Relaxed structures from a DFT study of Se on N's site at the coherent twin boundary on (111) in BN (F-43m)

They can include metastable forms and reference structures, such as a clean host or a free molecule. Learned potentials proposed many of the starting structures, and made any amorphous part.

A guest at one site (B192N191Se, charge +1), relaxed in r2SCAN:
384
Lattice="7.6573 -4.4209 0 0 8.8419 0 0 0 33.382" pbc="T T T"
N 3.828 -2.21 1.535
N 6.381 -2.21 1.535
N 0 0 1.535
N 2.552 0 1.535
N 5.105 0 1.535
N 1.276 2.211 1.535
N 3.828 2.211 1.535
N 6.381 2.211 1.535
N 0 4.421 1.535
N 2.552 4.421 1.535
N 5.105 4.421 1.535
N 1.276 6.632 1.535
B 5.105 -2.947 2.052
B 1.276 -0.737 2.052
B 3.828 -0.737 2.052
B 6.381 -0.737 2.052
B 0 1.474 2.052
B 2.552 1.474 2.052
B 5.105 1.474 2.052
B 1.276 3.684 2.052
B 3.828 3.684 2.052
B 6.381 3.684 2.052
B 0 5.895 2.052
B 2.552 5.895 2.052
N 5.105 -2.947 3.616
N 1.276 -0.737 3.616
N 3.828 -0.737 3.616
N 6.381 -0.737 3.616
N 0 1.474 3.616
N 2.552 1.474 3.616
N 5.105 1.474 3.616
N 1.276 3.684 3.616
N 3.828 3.684 3.616
N 6.381 3.684 3.616
N 0 5.895 3.616
N 2.552 5.895 3.616
B 6.381 -3.684 4.131
B 2.552 -1.474 4.131
B 5.105 -1.474 4.131
B 1.276 0.737 4.131
B 3.828 0.737 4.131
B 6.381 0.737 4.131
B 0 2.947 4.131
B 2.552 2.947 4.131
B 5.105 2.947 4.131
B 1.276 5.158 4.131
B 3.828 5.158 4.131
B 0 7.368 4.131
N 6.381 -3.684 5.697
N 2.552 -1.474 5.697
N 5.105 -1.474 5.697
N 1.276 0.737 5.697
N 3.829 0.737 5.697
N 6.381 0.737 5.697
N 0 2.947 5.697
N 2.552 2.947 5.697
N 5.105 2.947 5.697
N 1.276 5.158 5.697
N 3.828 5.158 5.697
N 0 7.368 5.697
B 3.829 -2.21 6.21
B 6.381 -2.21 6.21
B 0 0 6.21
B 2.552 0 6.21
B 5.105 0 6.21
B 1.276 2.211 6.21
B 3.829 2.211 6.21
B 6.381 2.21 6.21
B 0 4.421 6.21
B 2.552 4.421 6.21
B 5.105 4.421 6.21
B 1.276 6.631 6.21
N 7.656 -4.421 7.778
N 3.829 -2.21 7.778
N 6.381 -2.211 7.778
N 2.552 0 7.778
N 5.105 0 7.778
N 1.276 2.211 7.778
N 3.829 2.211 7.778
N 6.381 2.21 7.778
N 0 4.421 7.778
N 2.552 4.422 7.778
N 5.104 4.421 7.778
N 1.276 6.632 7.778
B 5.105 -2.947 8.295
B 7.656 -2.948 8.294
B 3.829 -0.737 8.294
B 6.382 -0.738 8.294
B 2.552 1.474 8.294
B 5.106 1.473 8.294
B 1.276 3.685 8.294
B 3.829 3.685 8.294
B 6.379 3.683 8.294
B 0 5.895 8.295
B 2.552 5.896 8.294
B 1.275 8.105 8.294
N 5.105 -2.947 9.881
N 7.655 -2.948 9.877
N 3.83 -0.738 9.877
N 6.384 -0.739 9.877
N 2.552 1.474 9.877
N 5.106 1.473 9.877
N 1.276 3.686 9.877
N 3.828 3.686 9.877
N 6.378 3.682 9.877
N 0 5.895 9.881
N 2.552 5.898 9.877
N 1.274 8.104 9.877
B 3.829 -2.209 10.394
B 6.381 -2.211 10.394
B 2.552 -0.003 10.387
B 5.111 -0.003 10.386
B 1.274 2.212 10.387
B 3.831 2.212 10.387
B 6.38 2.21 10.394
B 0.001 4.421 10.394
B 2.552 4.428 10.386
B 5.104 4.421 10.394
B 7.651 4.418 10.386
B 1.275 6.632 10.394
N 3.83 -2.209 11.97
N 6.381 -2.212 11.97
N 2.552 -0.005 11.956
N 5.116 -0.006 11.954
N 1.272 2.213 11.956
N 3.833 2.213 11.956
N 6.381 2.209 11.97
N 0.001 4.422 11.97
N 2.552 4.434 11.954
N 5.103 4.422 11.97
N 7.646 4.415 11.954
N 1.275 6.633 11.97
B 1.255 0.725 12.444
B 3.849 0.725 12.444
B 2.552 2.972 12.444
B 5.107 -1.476 12.48
B 7.655 -1.472 12.479
B 6.385 0.736 12.48
B 5.107 2.949 12.479
B 7.654 2.945 12.48
B 1.275 5.162 12.48
B 3.829 5.162 12.48
B 6.377 5.157 12.48
B 2.552 7.366 12.479
N 1.251 0.723 14.004
N 3.853 0.723 14.004
N 2.552 2.976 14.004
N 5.106 -1.476 14.062
N 7.653 -1.471 14.063
N 6.383 0.737 14.062
N 7.656 2.945 14.062
N 5.109 2.95 14.063
N 1.275 5.16 14.062
N 3.83 5.16 14.062
N 6.378 5.158 14.062
N 2.552 7.363 14.063
B 2.552 1.474 14.305
B 5.105 -2.947 14.582
B 7.639 -2.939 14.571
B 3.83 -0.757 14.571
B 6.375 -0.733 14.586
B 5.123 1.482 14.571
B 1.26 3.696 14.571
B 3.845 3.696 14.571
B 6.387 3.688 14.586
B 0 5.895 14.582
B 2.552 5.888 14.586
B 1.274 8.085 14.571
N 5.105 -2.947 16.161
N 7.596 -2.936 16.167
N 3.849 -0.795 16.167
N 6.37 -0.731 16.162
Se 2.552 1.474 16.157
N 5.166 1.485 16.167
N 1.236 3.731 16.167
N 3.869 3.732 16.167
N 6.391 3.69 16.162
N 0 5.895 16.161
N 2.552 5.883 16.162
N 1.255 8.047 16.167
B 6.341 -2.203 16.692
B 5.115 -0.006 16.7
B 7.631 0.031 16.692
B 6.421 2.218 16.692
B 2.552 4.433 16.7
B 7.646 4.415 16.7
B 5.131 4.452 16.692
B 1.263 6.593 16.692
B 3.842 6.593 16.692
B 2.552 -0.26 16.782
B 1.051 2.341 16.782
B 4.054 2.341 16.782
N 6.369 -2.204 18.261
N 0.001 0.001 18.257
N 2.552 -0.046 18.3
N 5.104 0.001 18.257
N 7.646 0.007 18.261
N 1.236 2.234 18.3
N 3.869 2.234 18.3
N 6.392 2.217 18.261
N 2.552 4.42 18.257
N 5.116 4.428 18.261
N 1.275 6.619 18.261
N 3.829 6.619 18.261
B 6.38 -3.678 18.791
B 5.099 -1.477 18.791
B 7.629 -1.457 18.821
B 1.261 0.728 18.801
B 3.843 0.728 18.801
B 6.381 0.743 18.791
B 2.552 2.965 18.801
B 5.133 2.964 18.821
B 1.27 5.155 18.791
B 3.834 5.155 18.791
B 2.552 7.336 18.821
B 0.005 7.365 18.791
N 6.383 -3.681 20.344
N 5.101 -1.473 20.344
N 1.275 0.736 20.345
N 3.83 0.736 20.345
N 6.378 0.74 20.344
N 2.552 2.949 20.345
N 1.275 5.154 20.344
N 3.83 5.154 20.344
N 0.003 7.369 20.344
N 7.645 -1.467 20.358
N 5.117 2.954 20.358
N 2.552 7.354 20.358
B 5.105 -2.947 20.873
B 7.653 -2.945 20.877
B 3.828 -0.741 20.877
B 6.374 -0.733 20.88
B 2.552 1.474 20.872
B 5.108 1.476 20.877
B 1.272 3.686 20.877
B 3.832 3.686 20.877
B 6.388 3.688 20.88
B 0 5.895 20.873
B 2.552 5.887 20.88
B 1.276 8.101 20.877
N 5.105 -2.947 22.424
N 1.276 -0.737 22.425
N 3.828 -0.737 22.425
N 6.377 -0.735 22.427
N 0 1.474 22.425
N 2.552 1.474 22.422
N 5.105 1.474 22.425
N 1.276 3.684 22.425
N 3.829 3.684 22.425
N 6.384 3.686 22.427
N 0 5.895 22.424
N 2.552 5.891 22.427
B 6.38 -2.21 22.952
B 0.001 0.001 22.954
B 2.552 0 22.951
B 5.104 0.001 22.954
B 7.656 0.001 22.952
B 1.276 2.211 22.951
B 3.829 2.211 22.951
B 6.382 2.211 22.952
B 2.552 4.42 22.954
B 5.106 4.422 22.952
B 1.276 6.63 22.952
B 3.828 6.63 22.952
N 3.828 -2.211 24.502
N 6.381 -2.21 24.502
N 0 0 24.503
N 2.552 0 24.502
N 5.104 0 24.503
N 1.276 2.21 24.502
N 3.828 2.21 24.502
N 6.381 2.211 24.502
N 0 4.421 24.502
N 2.552 4.42 24.503
N 5.105 4.421 24.502
N 1.276 6.631 24.502
B 6.381 -3.684 25.033
B 2.552 -1.474 25.032
B 5.104 -1.473 25.033
B 1.276 0.737 25.033
B 3.828 0.737 25.033
B 6.381 0.737 25.033
B 0 2.947 25.032
B 2.552 2.947 25.033
B 5.105 2.947 25.032
B 1.276 5.158 25.033
B 3.828 5.158 25.033
B 0 7.368 25.033
N 6.381 -3.684 26.598
N 2.552 -1.474 26.597
N 5.105 -1.474 26.598
N 1.276 0.737 26.598
N 3.828 0.737 26.598
N 6.381 0.737 26.598
N 0 2.947 26.597
N 2.552 2.947 26.598
N 5.105 2.947 26.597
N 1.276 5.158 26.598
N 3.828 5.158 26.598
N 0 7.368 26.598
B 3.828 -2.21 27.124
B 6.381 -2.21 27.124
B 0 0 27.124
B 2.552 0 27.124
B 5.105 0 27.124
B 1.276 2.211 27.124
B 3.828 2.211 27.124
B 6.381 2.211 27.124
B 0 4.421 27.124
B 2.552 4.421 27.124
B 5.105 4.421 27.124
B 1.276 6.632 27.124
N 3.828 -2.21 28.678
N 6.381 -2.21 28.678
N 0 0 28.678
N 2.552 0 28.678
N 5.105 0 28.678
N 1.276 2.211 28.678
N 3.828 2.211 28.678
N 6.381 2.211 28.678
N 0 4.421 28.678
N 2.552 4.421 28.678
N 5.105 4.421 28.678
N 1.276 6.632 28.678
B 5.105 -2.947 29.2
B 1.276 -0.737 29.2
B 3.828 -0.737 29.2
B 6.381 -0.737 29.2
B 0 1.474 29.2
B 2.552 1.474 29.2
B 5.105 1.474 29.2
B 1.276 3.684 29.2
B 3.828 3.684 29.2
B 6.381 3.684 29.2
B 0 5.895 29.2
B 2.552 5.895 29.2
N 5.105 -2.947 30.757
N 1.276 -0.737 30.757
N 3.828 -0.737 30.757
N 6.381 -0.737 30.757
N 0 1.474 30.757
N 2.552 1.474 30.757
N 5.105 1.474 30.757
N 1.276 3.684 30.757
N 3.828 3.684 30.757
N 6.381 3.684 30.757
N 0 5.895 30.757
N 2.552 5.895 30.757
B 6.381 -3.684 31.278
B 2.552 -1.474 31.278
B 5.105 -1.474 31.278
B 1.276 0.737 31.278
B 3.828 0.737 31.278
B 6.381 0.737 31.278
B 0 2.947 31.278
B 2.552 2.947 31.278
B 5.105 2.947 31.278
B 1.276 5.158 31.278
B 3.828 5.158 31.278
B 0 7.368 31.278
N 6.381 -3.684 32.837
N 2.552 -1.474 32.837
N 5.105 -1.474 32.837
N 1.276 0.737 32.837
N 3.828 0.737 32.837
N 6.381 0.737 32.837
N 0 2.947 32.837
N 2.552 2.947 32.837
N 5.105 2.947 32.837
N 1.276 5.158 32.837
N 3.828 5.158 32.837
N 0 7.368 32.837
B 3.828 -2.21 33.355
B 6.381 -2.21 33.355
B 0 0 33.355
B 2.552 0 33.355
B 5.105 0 33.355
B 1.276 2.211 33.355
B 3.828 2.211 33.355
B 6.381 2.211 33.355
B 0 4.421 33.355
B 2.552 4.421 33.355
B 5.105 4.421 33.355
B 1.276 6.632 33.355

A guest at one site (B192N191Se, charge +1), relaxed in r2SCAN:
384
Lattice="7.6573 -4.4209 0 0 8.8419 0 0 0 33.382" pbc="T T T"
N 3.839 -2.216 1.556
N 6.361 -2.152 1.561
Se 0 0 1.55
N 2.614 -0.011 1.561
N 5.105 0 1.555
N 3.818 2.205 1.556
N 6.341 2.163 1.561
N 1.297 2.269 1.561
N 0 4.433 1.556
N 2.553 4.421 1.555
N 5.044 4.41 1.561
N 1.317 6.584 1.561
B 5.095 -2.941 2.094
B 3.869 -0.744 2.086
B 6.368 -0.698 2.086
B 5.079 1.443 2.086
B 2.563 1.48 2.094
B 1.29 3.723 2.086
B 3.789 3.677 2.086
B 0 5.883 2.094
B 2.579 5.864 2.086
B 1.502 -0.867 2.176
B 0 1.734 2.176
B 6.156 3.554 2.176
N 5.106 -2.948 3.651
N 1.317 -0.76 3.694
N 3.84 -0.743 3.655
N 6.381 -0.724 3.655
N 0 1.52 3.694
N 2.552 1.473 3.651
N 5.094 1.467 3.655
N 1.277 3.697 3.655
N 3.817 3.678 3.655
N 6.341 3.661 3.694
N 0 5.896 3.651
N 2.564 5.888 3.655
B 6.366 -3.675 4.195
B 2.581 -1.49 4.215
B 5.111 -1.47 4.185
B 1.292 0.746 4.195
B 3.829 0.73 4.185
B 6.376 0.74 4.185
B 5.077 2.931 4.215
B 0 2.98 4.215
B 2.547 2.951 4.185
B 1.282 5.161 4.185
B 3.829 5.151 4.185
B 0 7.351 4.195
N 6.38 -3.683 5.739
N 5.109 -1.474 5.738
N 1.278 0.738 5.739
N 3.827 0.734 5.738
N 6.38 0.74 5.738
N 2.549 2.947 5.738
N 1.278 5.161 5.738
N 3.831 5.155 5.738
N 0 7.367 5.739
N 2.565 -1.48 5.752
N 5.093 2.941 5.752
N 0 2.961 5.752
B 3.836 -2.214 6.274
B 6.381 -2.206 6.271
B 0 0 6.266
B 2.556 -0.002 6.271
B 5.105 0 6.267
B 1.277 2.215 6.271
B 3.822 2.207 6.274
B 6.378 2.208 6.271
B 0 4.429 6.274
B 2.553 4.421 6.267
B 5.101 4.419 6.271
B 1.28 6.629 6.271
N 3.832 -2.212 7.821
N 6.382 -2.21 7.819
N 0 0 7.815
N 2.553 0 7.819
N 5.105 0 7.817
N 1.276 2.211 7.819
N 3.826 2.209 7.821
N 6.381 2.211 7.819
N 0 4.425 7.821
N 2.553 4.421 7.817
N 5.105 4.421 7.819
N 1.277 6.632 7.819
B 1.277 -0.737 8.349
B 3.83 -0.737 8.35
B 6.381 -0.736 8.35
B 0 1.474 8.349
B 5.104 1.473 8.35
B 1.276 3.685 8.35
B 3.828 3.684 8.35
B 6.381 3.684 8.349
B 2.554 5.894 8.35
B 5.106 -2.948 8.352
B 2.552 1.473 8.352
B 0 5.896 8.352
N 5.106 -2.948 9.914
N 1.276 -0.737 9.913
N 3.829 -0.737 9.913
N 6.381 -0.737 9.913
N 0 1.474 9.913
N 2.552 1.473 9.914
N 5.105 1.474 9.913
N 1.277 3.684 9.913
N 3.829 3.684 9.913
N 6.381 3.684 9.913
N 0 5.895 9.914
N 2.553 5.894 9.913
B 3.829 -2.211 10.442
B 6.382 -2.21 10.442
B 0 0 10.441
B 2.553 0 10.442
B 5.105 0 10.442
B 1.276 2.21 10.442
B 3.829 2.21 10.442
B 6.381 2.211 10.442
B 0 4.421 10.442
B 2.553 4.421 10.442
B 5.105 4.421 10.442
B 1.277 6.632 10.442
N 3.829 -2.21 11.993
N 6.382 -2.21 11.993
N 0 0 11.993
N 2.553 0 11.993
N 5.105 0 11.993
N 1.276 2.211 11.993
N 3.829 2.211 11.993
N 6.381 2.211 11.993
N 0 4.421 11.993
N 2.553 4.421 11.993
N 5.105 4.421 11.993
N 1.277 6.632 11.993
B 6.381 -3.684 12.517
B 2.553 -1.474 12.517
B 5.105 -1.474 12.517
B 1.276 0.737 12.517
B 3.829 0.737 12.517
B 6.381 0.737 12.517
B 0 2.947 12.517
B 2.553 2.947 12.517
B 5.105 2.947 12.517
B 1.277 5.158 12.517
B 3.829 5.158 12.517
B 0 7.368 12.517
N 6.381 -3.684 14.072
N 2.553 -1.474 14.072
N 5.105 -1.474 14.072
N 1.276 0.737 14.072
N 3.829 0.737 14.072
N 6.381 0.737 14.072
N 0 2.947 14.072
N 2.553 2.947 14.072
N 5.105 2.947 14.072
N 1.276 5.158 14.072
N 3.829 5.158 14.072
N 0 7.368 14.072
B 5.105 -2.947 14.594
B 1.276 -0.737 14.594
B 3.829 -0.737 14.594
B 6.381 -0.737 14.594
B 0 1.474 14.594
B 2.553 1.474 14.594
B 5.105 1.474 14.594
B 1.276 3.684 14.594
B 3.829 3.684 14.594
B 6.381 3.684 14.594
B 0 5.895 14.594
B 2.553 5.895 14.594
N 5.105 -2.947 16.151
N 1.276 -0.737 16.151
N 3.829 -0.737 16.151
N 6.381 -0.737 16.151
N 0 1.474 16.151
N 2.553 1.474 16.151
N 5.105 1.474 16.151
N 1.276 3.684 16.151
N 3.829 3.684 16.151
N 6.381 3.684 16.151
N 0 5.895 16.151
N 2.553 5.895 16.151
B 3.829 -2.21 16.671
B 6.381 -2.21 16.671
B 0 0 16.671
B 2.553 0 16.671
B 5.105 0 16.671
B 1.276 2.211 16.671
B 3.829 2.211 16.671
B 6.381 2.211 16.671
B 0 4.421 16.671
B 2.553 4.421 16.671
B 5.105 4.421 16.671
B 1.276 6.632 16.671
N 3.829 -2.21 18.231
N 6.381 -2.21 18.231
N 0 0 18.231
N 2.553 0 18.231
N 5.105 0 18.231
N 1.276 2.211 18.231
N 3.829 2.211 18.231
N 6.381 2.211 18.231
N 0 4.421 18.231
N 2.553 4.421 18.231
N 5.105 4.421 18.231
N 1.276 6.632 18.231
B 6.381 -3.684 18.749
B 2.553 -1.473 18.749
B 5.105 -1.473 18.749
B 1.276 0.737 18.749
B 3.829 0.737 18.749
B 6.381 0.737 18.749
B 0 2.947 18.749
B 2.553 2.947 18.749
B 5.105 2.947 18.749
B 1.276 5.158 18.749
B 3.829 5.158 18.749
B 0 7.368 18.749
N 6.381 -3.684 20.311
N 2.553 -1.473 20.311
N 5.105 -1.473 20.311
N 1.276 0.737 20.311
N 3.829 0.737 20.311
N 6.381 0.737 20.311
N 0 2.948 20.311
N 2.553 2.948 20.311
N 5.105 2.948 20.311
N 1.276 5.158 20.311
N 3.829 5.158 20.311
N 0 7.368 20.311
B 5.105 -2.947 20.828
B 1.276 -0.737 20.828
B 3.829 -0.737 20.828
B 6.381 -0.737 20.828
B 0 1.474 20.828
B 2.553 1.474 20.828
B 5.105 1.474 20.828
B 1.276 3.684 20.828
B 3.829 3.684 20.828
B 6.381 3.684 20.828
B 0 5.895 20.828
B 2.553 5.895 20.828
N 5.105 -2.947 22.392
N 1.276 -0.737 22.392
N 3.829 -0.736 22.392
N 6.381 -0.737 22.392
N 0 1.474 22.392
N 2.553 1.474 22.392
N 5.105 1.474 22.392
N 1.276 3.684 22.392
N 3.829 3.684 22.392
N 6.381 3.684 22.392
N 0 5.895 22.392
N 2.553 5.895 22.392
B 3.829 -2.21 22.906
B 6.381 -2.21 22.906
B 0 0 22.907
B 2.553 0 22.906
B 5.105 0 22.906
B 1.277 2.211 22.906
B 3.829 2.211 22.906
B 6.381 2.211 22.906
B 0 4.421 22.906
B 2.553 4.421 22.906
B 5.105 4.421 22.906
B 1.276 6.632 22.906
N 3.829 -2.21 24.472
N 6.381 -2.21 24.472
N 0 0 24.472
N 2.553 0 24.472
N 5.105 0 24.472
N 1.277 2.211 24.472
N 3.829 2.211 24.472
N 6.381 2.211 24.472
N 0 4.421 24.472
N 2.553 4.421 24.472
N 5.105 4.421 24.472
N 1.276 6.632 24.472
B 6.381 -3.684 24.99
B 2.552 -1.473 24.99
B 5.105 -1.473 24.99
B 1.277 0.737 24.99
B 3.829 0.737 24.99
B 6.381 0.737 24.99
B 0 2.947 24.99
B 2.553 2.948 24.99
B 5.105 2.948 24.99
B 1.276 5.158 24.99
B 3.829 5.158 24.99
B 0 7.368 24.99
N 6.381 -3.684 26.571
N 2.552 -1.473 26.57
N 5.104 -1.473 26.572
N 1.277 0.737 26.571
N 3.83 0.738 26.572
N 6.381 0.736 26.572
N 0 2.947 26.57
N 2.553 2.948 26.572
N 5.106 2.948 26.57
N 1.276 5.157 26.572
N 3.828 5.159 26.572
N 0 7.368 26.571
B 3.827 -2.209 27.085
B 6.381 -2.21 27.085
B 0 0 27.085
B 2.553 0.001 27.085
B 5.105 0 27.087
B 1.277 2.211 27.085
B 3.831 2.212 27.085
B 6.381 2.21 27.085
B 0 4.419 27.085
B 2.553 4.421 27.087
B 5.104 4.422 27.085
B 1.277 6.631 27.085
N 3.826 -2.208 28.655
N 6.38 -2.209 28.654
N 0 0 28.654
N 2.554 0.001 28.654
N 5.105 0 28.659
N 1.278 2.212 28.654
N 3.832 2.213 28.655
N 6.381 2.209 28.654
N 0 4.417 28.655
N 2.553 4.421 28.659
N 5.103 4.422 28.654
N 1.276 6.63 28.654
B 5.099 -2.943 29.161
B 1.279 -0.738 29.162
B 3.829 -0.736 29.169
B 6.381 -0.737 29.169
B 0 1.477 29.162
B 2.559 1.477 29.161
B 5.106 1.474 29.169
B 1.277 3.684 29.169
B 3.829 3.685 29.169
B 6.379 3.683 29.162
B 0 5.888 29.161
B 2.552 5.895 29.169
N 5.094 -2.941 30.73
N 1.281 -0.739 30.732
N 3.829 -0.735 30.746
N 6.38 -0.738 30.746
N 0 1.479 30.732
N 2.564 1.48 30.73
N 5.107 1.473 30.746
N 1.278 3.683 30.746
N 3.829 3.686 30.746
N 6.377 3.682 30.732
N 0 5.882 30.73
N 2.551 5.894 30.746
B 6.36 -3.672 31.22
B 1.298 0.749 31.22
B 0 7.344 31.22
B 2.555 -1.475 31.255
B 5.102 -1.471 31.256
B 3.833 0.738 31.256
B 6.381 0.733 31.256
B 5.103 2.946 31.255
B 0 2.95 31.255
B 2.556 2.95 31.256
B 1.277 5.154 31.256
B 3.825 5.159 31.256
N 6.356 -3.669 32.78
N 2.557 -1.476 32.839
N 5.104 -1.471 32.838
N 3.831 0.737 32.838
N 6.38 0.735 32.838
N 1.301 0.752 32.78
N 2.554 2.95 32.838
N 5.101 2.945 32.839
N 0 2.953 32.839
N 1.278 5.156 32.838
N 3.827 5.158 32.838
N 0 7.34 32.78
B 0 0 33.081
B 6.379 -2.19 33.347
B 2.571 -0.008 33.347
B 1.279 2.231 33.347
B 6.365 2.199 33.347
B 5.087 4.413 33.347
B 1.293 6.62 33.347
B 3.835 -2.214 33.361
B 5.105 0 33.358
B 3.823 2.207 33.361
B 0 4.428 33.362
B 2.553 4.421 33.358
